Relaxed structures from a DFT study of the (001) twin boundary in β-Ga2O3

They can include metastable forms and reference structures, such as a clean host or a free molecule. Learned potentials proposed many of the starting structures, and made any amorphous part.

One form of the boundary (28 Ga and 42 O atoms), relaxed in r2SCAN:
70
Lattice="3.0397 0 0 -1.5198 6.1284 0 0 -0.6505 43.1681" pbc="T T T"
O 2.28 1.028 0.357
Ga 0.76 5.267 1.048
O 0.76 3.357 1.376
Ga 2.28 2.364 1.662
O -0.76 5.619 2.206
O 2.28 1.894 3.433
Ga -0.76 5.158 3.98
O 0.76 4.167 4.279
Ga 0.76 2.248 4.595
O 0.76 0.357 5.293
O 2.28 2.43 5.985
Ga 2.28 0.538 6.707
O 0.76 4.766 7.068
Ga -0.76 3.792 7.281
O 0.76 0.816 7.859
O -0.76 3.004 8.94
Ga 0.76 1.853 9.368
O 2.28 1.142 10.537
Ga 2.28 1.621 12.244
O 0.76 2.655 12.653
O 2.28 0.517 13.727
Ga 0.76 3.467 14.313
O -0.76 4.444 14.494
Ga 0.76 0.221 14.866
O 0.76 2.112 15.606
O 2.28 0.033 16.287
Ga 2.28 1.922 16.992
O -0.76 3.844 17.3
Ga 0.76 4.836 17.601
O 0.76 1.568 18.153
O 0.76 5.294 19.377
Ga 0.76 2.039 19.924
O -0.76 3.033 20.208
Ga -0.76 4.943 20.535
O 0.76 0.702 21.227
O 0.76 4.775 21.941
Ga 2.28 0.535 22.633
O 2.28 2.445 22.96
Ga 0.76 3.439 23.244
O 0.76 0.184 23.791
O 0.76 3.91 25.015
Ga 0.76 0.642 25.567
O 2.28 1.634 25.868
Ga -0.76 3.556 26.176
O -0.76 5.445 26.881
O 0.76 3.366 27.562
Ga 0.76 5.257 28.303
O 2.28 1.033 28.674
Ga 0.76 2.011 28.855
O -0.76 4.961 29.441
O 0.76 2.823 30.515
Ga -0.76 3.857 30.924
O -0.76 4.336 32.631
Ga 0.76 3.625 33.8
O 2.28 2.474 34.229
O 0.76 4.662 35.309
Ga 2.28 1.686 35.888
O 0.76 0.712 36.101
Ga -0.76 4.94 36.461
O -0.76 3.048 37.183
O 0.76 5.12 37.875
Ga 0.76 3.23 38.573
O 0.76 1.311 38.889
Ga 2.28 0.32 39.188
O -0.76 3.584 39.735
O 2.28 -0.141 40.962
Ga -0.76 3.114 41.506
O 0.76 2.121 41.792
Ga 0.76 0.211 42.121
O -0.76 4.45 42.811

One form of the boundary (24 Ga and 36 O atoms), relaxed in r2SCAN:
60
Lattice="3.0397 0 0 -1.5198 6.1284 0 0 0 33.929" pbc="T T T"
O 0 4.093 0.362
Ga 0.001 2.197 1.04
O -0.003 0.286 1.375
Ga -0.003 5.425 1.674
O 1.522 2.557 2.197
O -0.007 4.96 3.451
Ga 1.527 2.072 3.964
O 0.007 1.07 4.221
Ga 1.514 5.304 4.606
O 1.495 3.422 5.258
O -0.005 5.442 6.067
Ga 0.066 3.54 6.662
O -0.15 1.639 6.834
Ga 1.358 0.735 7.296
O 1.66 3.715 7.882
O 0.901 0.651 9.082
Ga -0.922 3.799 9.669
O 0.609 4.704 10.13
Ga 2.346 0.476 10.302
O 2.275 2.378 10.897
O 0.735 0.358 11.707
Ga 0.754 2.24 12.359
O 0.767 4.134 12.743
Ga -0.753 5.137 13
O 2.273 1.896 13.513
O -0.757 5.621 14.768
Ga 2.277 2.361 15.291
O 0.757 3.351 15.589
Ga 0.761 5.261 15.925
O 2.28 1.029 16.602
O -0.76 5.099 17.327
Ga 0.759 0.867 18.004
O 0.763 2.778 18.34
Ga -0.757 3.768 18.638
O 2.277 0.508 19.161
O -0.753 4.233 20.416
Ga 2.273 0.992 20.929
O 0.753 1.994 21.186
Ga 0.766 3.888 21.57
O 0.784 5.77 22.222
O -0.755 3.751 23.032
Ga -0.826 5.653 23.627
O 0.91 1.425 23.799
Ga 2.441 2.329 24.26
O 0.619 5.477 24.847
O -0.141 2.413 26.047
Ga 0.162 5.394 26.633
O 1.67 4.489 27.095
Ga 1.454 2.589 27.267
O 1.525 0.687 27.862
O 0.024 2.706 28.671
Ga 0.006 0.824 29.323
O 1.513 5.058 29.708
Ga -0.007 4.056 29.965
O 1.526 1.168 30.478
O -0.003 3.572 31.732
Ga 1.523 0.704 32.255
O 1.523 5.842 32.554
Ga 1.518 3.931 32.889
O 1.519 2.035 33.567

One form of the boundary (28 Ga and 42 O atoms), relaxed in r2SCAN:
70
Lattice="3.0397 0 0 -1.5198 6.1284 0 0 0 43.7263" pbc="T T T"
O 0 4.092 0.358
Ga 0 2.203 1.047
O 0 0.293 1.377
Ga 0 5.428 1.662
O 1.52 2.554 2.205
O 0 4.959 3.434
Ga 1.52 2.095 3.98
O 0 1.106 4.285
Ga 1.52 5.314 4.596
O 1.52 3.42 5.294
O 0.001 5.503 5.981
Ga 0 3.604 6.712
O 0.001 1.699 7.104
Ga 1.521 0.72 7.285
O 1.52 3.913 7.842
O 0.001 6.04 8.955
Ga 1.52 4.993 9.338
O 1.548 4.253 10.932
Ga 1.52 4.993 12.525
O 0.001 6.04 12.908
O 1.52 3.913 14.021
Ga 1.521 0.72 14.578
O 0.001 1.699 14.759
Ga 0 3.604 15.151
O 0.001 5.503 15.883
O 1.52 3.42 16.569
Ga 1.52 5.314 17.267
O 0 1.106 17.578
Ga 1.52 2.095 17.883
O 0 4.959 18.429
O 1.52 2.554 19.658
Ga 0 5.428 20.201
O 0 0.293 20.486
Ga 0 2.203 20.816
O 0 4.092 21.506
O 1.52 2.036 22.221
Ga 1.52 3.925 22.91
O 1.52 5.835 23.24
Ga 1.52 0.701 23.525
O 0 3.574 24.068
O 1.519 1.169 25.297
Ga 0 4.033 25.843
O 1.519 5.023 26.149
Ga 0 0.814 26.459
O -0.001 2.708 27.157
O 1.519 0.625 27.844
Ga 1.519 2.524 28.576
O 1.519 4.429 28.967
Ga -0.001 5.408 29.149
O 0 2.216 29.705
O 1.518 0.088 30.818
Ga 0 1.135 31.201
O -0.028 1.876 32.795
Ga 0 1.135 34.388
O 1.518 0.088 34.771
O 0 2.216 35.885
Ga -0.001 5.408 36.441
O 1.519 4.429 36.622
Ga 1.519 2.524 37.014
O 1.519 0.625 37.746
O -0.001 2.708 38.432
Ga 0 0.814 39.13
O 1.519 5.023 39.441
Ga 0 4.033 39.746
O 1.519 1.169 40.292
O 0 3.574 41.521
Ga 1.52 0.701 42.064
O 1.52 5.835 42.349
Ga 1.52 3.925 42.679
O 1.52 2.036 43.369
